Relaxed structures: amorphous Ge36Sn14S31Te19

A learned potential made each cell by melting and quenching, and DFT then relaxed it at 0 K.

A cell of the glass, with its volume free (36 Ge, 31 S, 14 Sn and 19 Te atoms), relaxed in r2SCAN+rVV10:
100
Lattice="13.8653 0 0 0 13.8653 0 0 0 13.8653" pbc="T T T"
S 5.401 7.196 0.112
S 3.539 10.319 0.26
Ge 3.997 12.53 0.424
Sn 6.999 4.948 0.573
Ge 12.401 0.508 0.702
S 7.32 1.815 0.838
Te 1.502 7.133 0.855
S 13.711 10.763 0.998
Te 0.026 2.569 1.224
Ge 10.466 8.312 1.247
Ge 9.41 2.409 1.279
Sn 7.284 13.066 1.346
Te 4.265 4.034 1.736
Ge 3.855 6.606 1.704
S 10.448 0.52 1.867
S 8.984 9.939 1.932
Sn 2.597 1.235 2.11
Sn 1.864 9.643 2.284
Ge 13.094 12.548 2.309
S 4.838 13.128 2.373
S 9.593 3.7 3.102
S 12.702 5.635 3.069
S 5.651 9.69 3.334
Ge 10.852 6.986 3.449
Ge 7.796 9.003 3.539
Te 7.346 6.443 3.644
Ge 4.947 7.549 3.73
S 12.368 8.774 3.812
Te 1.402 12.897 3.815
Ge 7.537 2.983 4.048
Sn 12.606 3.079 3.956
Ge 0.494 6.949 4.162
Te 11.255 12 4.236
Te 7.993 0.279 4.297
Te 1.584 4.216 4.646
Sn 4.601 3.962 4.755
Ge 10.611 0.755 4.984
S 4.371 1.373 5.135
Ge 0.46 0.904 5.647
Te 2.848 9.937 5.734
Ge 13.421 11.15 5.743
Ge 8.32 9.263 5.92
Ge 4.093 7.66 6.031
Ge 12.072 8.947 6.091
S 7.853 3.628 6.379
S 11.49 4.028 6.431
Ge 4.774 11.692 6.382
S 10.022 7.909 6.503
Sn 6.233 0.24 6.617
S 13.595 7.257 6.592
S 8.641 11.351 6.624
Ge 2.734 1.234 6.855
Ge 6.26 8.368 7.122
Sn 0.169 4.7 7.425
Ge 9.567 5.077 7.408
Te 13.334 13.097 7.548
Ge 2.611 6.239 7.559
Te 9.951 0.519 7.688
S 3.436 13.022 7.758
Ge 7.716 2.086 8.166
Ge 11.845 2.448 8.229
S 5.622 10.326 8.16
Te 4.528 4.425 8.251
Sn 0.982 9.698 8.561
Ge 7.922 10.911 8.816
Te 7.276 6.864 9.043
S 2.784 7.936 9.126
Ge 2.585 2.669 9.18
S 7.227 12.929 9.614
S 10.831 7.318 9.68
Te 9.848 3.525 9.824
Te 11.298 10.861 9.778
Sn 1.494 13.701 9.779
S 13.426 5.162 10.118
Ge 12.753 8.626 10.184
S 4.124 1.269 10.315
Ge 5.137 5.857 10.467
Sn 4.819 11.883 10.619
Sn 8.832 8.991 10.807
Ge 11.353 5.491 10.909
Te 1.508 11.128 11.065
S 13.477 1.386 11.182
S 5.681 9.439 11.459
Sn 8.573 0.315 11.615
Te 6.464 3.944 11.677
Sn 3.496 7.862 11.716
Te 2.477 4.296 11.959
Ge 13.713 3.661 12.114
Ge 11.631 0.476 12.174
Ge 11.355 11.815 12.215
Ge 4.26 2.256 12.444
S 12.987 8.236 12.455
S 9.126 11.965 12.713
S 5.708 12.91 12.899
S 10.173 3.255 13.251
Te 9.112 6.97 13.263
Ge 11.399 5.293 13.454
Ge 11.898 9.798 13.638
Ge 5.925 9.668 13.822
S 2.211 13.719 13.828

A cell of the glass, with its volume free (36 Ge, 31 S, 14 Sn and 19 Te atoms), relaxed in r2SCAN+rVV10:
100
Lattice="13.8722 0 0 0 13.8722 0 0 0 13.8722" pbc="T T T"
Te 6.046 5.934 0.216
Sn 8.335 12.853 0.675
Te 2.377 3.793 0.801
Ge 9.967 4.403 0.932
S 1.476 0.076 1.147
Sn 1.211 6.858 1.163
Te 0.655 9.812 1.407
Ge 11.306 7.671 1.516
Sn 5.517 8.673 1.475
Sn 4.133 1.342 1.601
S 9.355 6.65 1.588
Ge 11.007 10.231 1.579
Te 11.322 0.412 1.738
S 8.78 10.533 1.797
Ge 4.33 5.045 1.985
S 8.388 3.272 2.135
S 3.842 11.298 2.641
Ge 11.719 4.426 2.814
S 12.725 6.55 2.932
Ge 11.995 12.053 3.022
Te 6.881 13.821 3.078
Te 3.616 7.211 3.243
Ge 0.942 0.585 3.257
S 5.168 3.419 3.304
Ge 13.61 2.776 3.606
Ge 2.049 10.25 3.696
S 3.006 0.884 4.24
Ge 0.344 12.218 4.176
Ge 8.274 3.789 4.392
S 1.477 4.199 4.389
S 7.523 6.152 4.444
S 6.663 9.665 4.428
Ge 9.82 6.964 4.53
Ge 9.164 9.906 4.509
Sn 9.283 0.628 4.622
Sn 5.264 11.882 4.608
S 10.395 12.162 4.618
S 10.528 4.55 4.766
Te 12.414 9.226 4.876
Ge 3.563 3.023 5.082
S 12.983 2.166 5.747
Sn 0.724 7.392 5.819
Ge 0.407 3.84 6.446
Ge 6.363 6.115 6.477
Ge 6.199 8.69 6.461
Te 3.662 9.202 6.64
S 13.055 5.592 6.841
S 9.919 7.734 6.797
Te 13.768 12.737 6.757
Ge 8.883 10.784 6.924
S 8.505 13.159 6.924
Ge 12.81 10.358 7.14
Te 6.008 2.25 7.271
S 3.033 5.723 7.292
Ge 3.541 12.308 7.429
Sn 6.158 13.244 7.733
Ge 8.394 6.594 7.922
S 0.547 9.026 7.976
S 6.987 10.187 8.035
Te 9.671 4.148 8.102
S 2.607 0.569 8.217
Ge 2.136 3.932 8.307
Sn 10.885 0.788 8.443
Ge 10.771 10.542 8.537
Ge 3.142 7.536 8.706
Ge 3.972 2.26 8.928
S 13.253 1.84 9.254
S 12.011 7.001 9.359
S 11.109 12.421 9.845
Te 5.387 6.931 10.017
Te 3.704 11.123 9.973
Ge 11.119 5.05 10.09
S 7.109 13.328 10.112
S 1.124 4.712 10.222
Ge 10.774 8.712 10.207
Sn 0.99 13.745 10.231
Sn 7.8 3.026 10.281
Ge 8.558 7.589 10.336
Sn 0.802 7.643 10.371
Ge 13.073 3.54 10.699
S 9.867 1.47 10.822
Ge 4.322 1.359 11.247
Ge 5.168 12.913 11.248
Ge 9.246 13.108 11.346
Ge 5.171 9.141 11.438
S 0.395 10.172 11.405
Te 9.152 5.43 11.84
S 2.195 1.438 11.876
Te 7.669 9.538 11.945
Ge 12.246 9.421 12.074
Sn 3.94 4.993 12.227
S 2.495 7.22 12.683
Te 6.025 2.268 12.961
Te 12.523 7.042 13.145
Te 12.916 3.105 13.215
Ge 1.898 11.065 13.163
S 11.385 11.035 13.35
Sn 13.323 0.208 13.422
Ge 3.59 9.144 13.367
Te 5.551 11.971 13.599

A cell of the glass, with its volume free (36 Ge, 31 S, 14 Sn and 19 Te atoms), relaxed in r2SCAN+rVV10:
100
Lattice="14.0025 0 0 0 14.0025 0 0 0 14.0025" pbc="T T T"
Ge 7.192 4.877 0.098
S 11.871 1.433 0.16
Sn 13.352 6.937 0.163
Sn 1.292 11.148 0.164
S 1.472 5.324 0.396
S 5.319 5.92 0.524
Ge 8.061 10.599 0.677
Te 9.006 8.035 0.862
S 10.373 11.238 0.938
Sn 10.016 13.969 1.089
Ge 3.7 9.575 1.598
S 1.524 13.705 1.562
Ge 1.202 3.342 1.66
Sn 4.213 0.314 1.822
S 10.823 5.12 1.839
S 3.524 3.065 2.028
Ge 8.68 4.593 2.049
S 5.876 8.711 2.048
S 13.41 10.007 2.218
S 8.911 2.416 2.599
Ge 6.566 10.722 3.031
Te 2.469 7.646 3.093
S 4.278 11.521 3.086
Sn 5.224 6.31 3.165
Ge 6.897 1.394 3.265
Sn 11.791 3.216 3.46
Sn 11.327 10.607 3.478
Sn 9.95 7.62 3.576
Te 11.737 13.561 3.64
Ge 0.383 0.424 3.659
S 7.969 5.946 3.724
Te 13.69 5.443 3.76
Ge 0.877 10.033 4.013
S 3.407 0.703 4.533
S 0.966 12.445 4.815
Te 8.274 13.525 4.845
S 6.312 2.903 4.936
Ge 12.126 6.916 5.24
Ge 3.285 12.438 5.252
Ge 1.599 4.086 5.44
Ge 3.272 8.955 5.448
Ge 6.779 9.867 5.41
S 5.459 8.029 5.643
Te 9.935 3.825 5.747
S 8.794 8.804 5.693
Ge 4.976 1.451 5.962
Te 13.021 9.247 5.953
Te 13.926 2.234 6.585
Sn 10.357 1.012 6.721
Ge 6.547 13.729 6.82
Sn 7.731 6.712 6.978
Ge 11.589 5.357 7.11
S 1.165 5.499 7.245
Ge 2.446 7.332 7.292
Ge 6.369 11.329 7.422
S 3.993 2.705 7.508
Te 3.955 10.559 8.126
Te 10.182 10.73 8.24
Sn 6.165 3.809 8.349
Te 7.892 1.258 8.453
Ge 13.106 3.919 8.498
S 4.109 6.437 8.65
Te 10.044 6.504 8.856
Te 1.146 8.88 8.991
S 7.184 8.309 9.134
Ge 10.51 13.249 9.248
Ge 4.919 8.384 9.386
Ge 7.769 10.588 9.351
S 12.852 12.917 9.47
Te 11.207 2.448 9.867
Sn 11.774 8.807 9.957
S 5.195 13.579 9.966
Ge 13.612 1.047 10.228
Sn 3.246 1.502 10.216
Ge 0.265 5.419 10.308
S 5.167 3.304 10.709
Ge 13.525 11.183 10.989
Ge 4.494 11.352 10.98
Ge 1.938 7.538 11.23
S 1.369 3.639 11.317
Te 1.995 12.274 11.441
Ge 7.172 2.483 11.626
Ge 6.407 0.034 11.833
S 9.961 9.252 11.774
Te 9.126 13.162 11.782
Te 8.261 5.524 11.859
S 12.47 5.959 11.866
Te 4.432 8.539 11.915
Ge 8.076 10.674 11.978
Ge 2.781 5.13 12.441
Sn 10.831 4.028 12.553
Ge 13.307 0.458 12.696
S 0.723 8.674 12.845
S 3.363 1.212 13.035
S 12.986 12.189 13.084
Te 5.426 12.2 13.491
Ge 4.122 3.388 13.819
Ge 11.19 9.263 13.795
S 6.407 2.685 13.918
Ge 1.236 1.413 13.968

A cell of the glass, with its volume free (36 Ge, 31 S, 14 Sn and 19 Te atoms), relaxed in r2SCAN+rVV10:
100
Lattice="13.9002 0 0 0 13.9002 0 0 0 13.9002" pbc="T T T"
Te 12.212 12.502 0.226
Ge 5.174 2.207 0.407
Ge 6.742 4.209 0.353
Te 1.925 8.573 0.524
S 12.571 6.554 0.587
S 6.179 0.185 0.699
S 8.405 7.544 0.749
Te 8.14 11.147 0.804
Sn 1.148 5.51 0.881
Ge 11.232 4.754 0.993
S 2.469 13.256 1.204
Ge 4.624 12.259 1.396
Ge 12.791 2.622 1.568
Sn 10.889 10.192 1.592
Te 9.293 1.911 1.834
Sn 4.396 8.538 2.031
S 3.739 2.696 2.076
Sn 0.974 10.981 2.356
Ge 7.114 0.763 2.846
Sn 11.862 0.106 2.891
S 0.32 3.868 2.858
Te 6.586 4.943 2.923
Ge 2.345 0.864 3.062
S 10.535 5.499 3.132
Ge 8.121 12.376 3.233
Ge 8.936 3.968 3.537
Te 2.799 6.471 3.564
S 3.155 10.361 3.599
Ge 7.541 9.07 3.67
S 10.235 12.109 3.885
Te 13.443 8.757 4.111
S 4.238 13.744 4.08
Sn 5.277 2.363 4.286
S 6.858 11.135 4.584
Sn 13.066 5.233 4.761
S 6.086 7.726 4.845
Te 0.267 12.84 4.862
Ge 2.096 8.722 5.016
Te 11.63 2.407 5.071
Te 9.886 8.751 5.586
S 7.761 1.404 5.654
Ge 9.173 3.152 5.911
Sn 4.094 5.056 5.852
Ge 12.637 10.744 5.86
Sn 3.13 12.629 6.101
Ge 7.875 6.966 6.395
Te 1.389 4.24 6.655
Sn 4.833 9.373 6.692
Ge 11.479 6.881 6.892
S 2.841 1.097 7.079
Ge 8.133 13.368 7.105
Ge 12.816 1.454 7.208
Ge 1.372 6.892 7.352
S 3.781 7.057 7.628
Ge 8.715 10.169 7.744
S 5.929 12.874 7.782
S 7.062 8.456 8.037
Te 11.479 13.147 8.009
Te 0.313 10.127 8.058
Ge 1.035 0.523 8.216
Ge 9.014 4.166 8.326
S 11.982 3.242 8.353
S 9.771 6.311 8.354
Te 6.355 4.238 8.53
S 8.655 1.2 8.767
Ge 12.301 8.219 8.942
S 4.437 10.041 9.291
S 10.379 9.459 9.411
Ge 6.478 11.254 9.457
Ge 13.67 12.402 9.481
Sn 3.36 12.311 9.581
Ge 1.099 5.841 9.686
Ge 13.566 3.702 9.862
S 3.135 4.765 10.033
Ge 6.685 1.838 10.052
S 0.956 1.863 10.143
Sn 5.023 6.603 10.127
Ge 10.484 0.68 10.163
Ge 9.511 4.012 10.796
Ge 11.429 10.807 11.126
Te 9.192 12.376 11.234
S 5.473 12.712 11.165
S 8.807 6.092 11.621
S 0.801 6.841 11.67
S 8.096 2.593 11.829
Sn 12.13 6.807 11.779
Te 1.999 10.987 11.845
Te 11.884 3.652 11.97
Ge 3.334 8.529 12.023
Te 3.875 1.845 12.105
Ge 2.692 4.321 12.351
Ge 8.615 8.732 12.657
Sn 1.243 0.407 12.797
S 5.373 9.422 12.819
S 10.968 9.198 12.852
Ge 4.484 11.475 12.855
Te 4.806 5.803 13.39
Ge 9.587 13.316 13.744
S 0.451 2.629 13.777
Ge 8.918 5.515 13.822

A cell of the glass, with its volume free (36 Ge, 31 S, 14 Sn and 19 Te atoms), relaxed in r2SCAN+rVV10:
100
Lattice="13.8967 0 0 0 13.8967 0 0 0 13.8967" pbc="T T T"
Te 1.952 6.523 0.102
S 10.45 4.103 0.307
Ge 9.591 6.592 0.318
Te 13.459 10.237 0.28
S 8.106 9.017 0.638
Sn 2.357 9.478 0.624
Sn 5.733 10.585 0.749
Te 3.253 12.656 0.904
Te 7.64 12.804 1.087
Ge 1.075 1.164 1.231
S 4.607 2.249 1.303
Ge 10.133 11.504 1.266
S 11.401 13.601 1.413
Te 12.454 6.545 1.806
Ge 6.361 4.124 1.858
S 8.368 5.929 2.275
Te 8.266 2.257 2.369
Ge 13.519 13.203 2.426
Ge 7.504 7.975 2.459
Ge 13.04 2.357 2.607
Ge 4.447 0.425 2.746
S 5.335 7.83 2.876
Sn 10.621 4.064 3.007
Ge 13.53 10.668 2.991
Sn 3.752 4.978 3.133
S 5.409 11.14 3.515
Te 2.128 9.758 3.636
Ge 10.515 0.084 3.658
S 10.532 11.578 3.73
Ge 6.706 13.076 3.726
S 2.458 0.641 3.939
Ge 13.662 5.862 4.046
Te 1.082 3.627 4.083
S 12.821 0.612 4.291
S 12.389 9.165 4.312
S 8.202 8.859 4.451
Ge 0.42 8.096 4.824
Ge 5.757 9.151 4.848
Te 5.119 3.062 4.882
Ge 8.647 11.204 5.057
S 3.429 6.438 5.412
S 11.994 5.612 5.545
Ge 7.946 1.692 5.903
S 9.574 3.459 6.013
Ge 3.069 0.374 6.125
S 7.089 6.055 6.129
Ge 5.071 5.196 6.291
S 0.178 11.36 6.444
Ge 3.667 11.793 6.777
Te 9.91 13.798 6.837
S 0.513 8.002 7.048
Ge 10.109 10.366 7.102
Sn 11.636 2.299 7.186
Ge 1.079 13.268 7.309
Sn 1.767 5.07 7.386
Te 6.245 12.364 7.417
Ge 12.563 6.63 7.561
Ge 7.18 7.876 7.63
Ge 12.352 11.295 7.88
S 7.029 2.352 8.03
Te 10.045 7.864 8.071
Ge 8.661 4.11 8.196
S 4.235 4.664 8.291
Te 3.881 8.964 8.459
Sn 3.617 1.386 8.812
S 1.276 2.538 8.808
S 2.743 12.67 8.857
Te 12.965 13.65 9.033
Ge 6.34 10.175 9.149
S 9.117 11.025 9.096
Ge 6.356 0.402 9.435
S 6.891 6.51 9.513
Ge 12.335 4.721 9.629
S 12.715 9.946 9.736
Sn 9.19 13.705 9.737
Te 10.467 2.688 9.943
S 1.663 5.846 10.004
Ge 4.518 6.545 9.995
Ge 0.614 3.835 10.57
Ge 10.393 9.766 10.704
Sn 3.385 10.119 11.12
Ge 13.23 11.811 11.303
Sn 7.477 8.213 11.419
Te 5.802 11.78 11.392
Sn 0.786 7.728 11.519
S 3.389 1.481 11.634
Te 12.033 6.409 11.764
Te 10.651 12.315 11.998
S 4.787 4.665 12.076
Sn 2.043 13.214 12.085
S 7.549 2.298 12.333
S 5.004 8.263 12.252
S 8.161 5.88 12.464
Te 13.574 0.938 12.793
Sn 1.765 3.123 13.008
Sn 5.442 0.661 13.196
Ge 6.718 4.23 13.214
Ge 4.656 6.399 13.695
Ge 9.442 1.835 13.796
Ge 12.757 4.61 13.779

A cell of the glass, with its volume free (36 Ge, 31 S, 14 Sn and 19 Te atoms), relaxed in r2SCAN+rVV10:
100
Lattice="13.8756 0 0 0 13.8756 0 0 0 13.8756" pbc="T T T"
Sn 11.272 2.476 0.149
S 9.003 7.397 0.336
Te 12.765 8.389 0.338
Te 7.552 0.434 0.807
Te 2.412 8.845 0.923
S 4.859 3.839 1.009
S 11.638 5.021 0.971
Ge 9.993 9.389 0.996
Ge 5.764 10.079 1.32
Sn 1.213 11.752 1.465
Ge 13.749 6.127 1.57
Sn 7.379 3.225 1.807
Ge 4.785 7.889 2.007
Sn 3.179 5.443 2.141
Te 11.418 12.402 2.087
S 7.81 10.528 2.173
Te 1.022 3.214 2.369
Te 4.111 12.079 2.396
Ge 9.093 13.654 2.865
S 9.962 1.879 3.338
S 10.566 8.65 3.355
Sn 12.559 1.094 3.685
Sn 2.831 1.266 3.714
Te 7.451 6.344 3.706
Ge 6.785 13.092 3.849
S 13.241 6.452 3.928
S 1.095 9.444 3.87
S 1.058 13.247 3.897
Ge 11.457 10.616 4.031
Ge 3.146 10.376 4.201
S 4.637 8.747 4.267
Sn 8.165 9.142 4.378
Ge 0.248 4.531 4.545
Sn 10.178 5.139 4.544
Te 6.503 1.895 4.55
Te 4.213 4.87 4.953
Ge 13.601 10.603 5.226
Ge 9.017 2.542 5.415
S 12.399 3.383 5.479
S 10.032 11.249 5.668
S 12.118 0.045 6.055
S 3.043 11.492 6.122
S 6.731 12.308 6.249
Ge 0.542 12.796 6.194
Ge 2.028 4.465 6.254
Sn 6.06 6.86 6.264
Te 2.021 1.841 6.502
S 10.637 6.091 7.032
S 12.905 9.281 6.995
S 2.898 7.996 7.101
Ge 6.66 10.079 7.105
Ge 5.259 2.948 7.217
Sn 9.348 0.389 7.264
Ge 13.066 1.89 7.262
Ge 10.666 9.792 7.364
Ge 4.086 9.908 7.415
Ge 5.114 13.585 7.367
Sn 13.107 6.681 7.504
Ge 9.045 7.742 7.476
Te 7.38 4.599 7.68
S 6.751 1.161 8.381
Ge 2.208 5.028 8.698
Te 10.449 2.586 9.022
S 0.209 4.119 9.257
Ge 2.75 7.417 9.307
Te 11.198 11.428 9.346
S 3.867 3.642 9.404
S 3.371 10.562 9.407
S 6.827 10.634 9.408
Te 2.233 0.055 9.702
S 5.129 7.353 9.732
Ge 4.969 12.195 9.665
S 12.658 7.567 10.048
Ge 8.581 12.174 10.008
Te 8.883 7.694 10.219
Ge 6.875 0.323 10.544
Ge 12.243 0.989 10.541
Sn 6.894 5.451 10.47
Ge 11.006 5.968 10.856
Ge 8.995 1.667 11.126
Ge 2.666 2.357 11.059
Ge 13.384 4.754 11.422
Ge 12.212 9.526 11.36
S 0.607 10.316 11.432
Sn 0.41 12.972 11.648
Ge 4.918 8.365 11.801
S 10.539 0.254 12.017
Sn 2.211 8.35 12.007
Te 5.155 1.796 12.093
S 4.424 11.865 12.095
S 13.153 2.532 12.189
Te 1.989 5.471 12.54
Te 8.506 11.232 12.525
Te 8.934 3.787 12.729
Ge 4.811 4.846 12.703
Ge 6.067 10.408 12.734
S 5.81 6.923 13.286
Ge 10.939 6.649 13.355
Ge 4.26 13.622 13.698
S 1.862 13.746 13.672
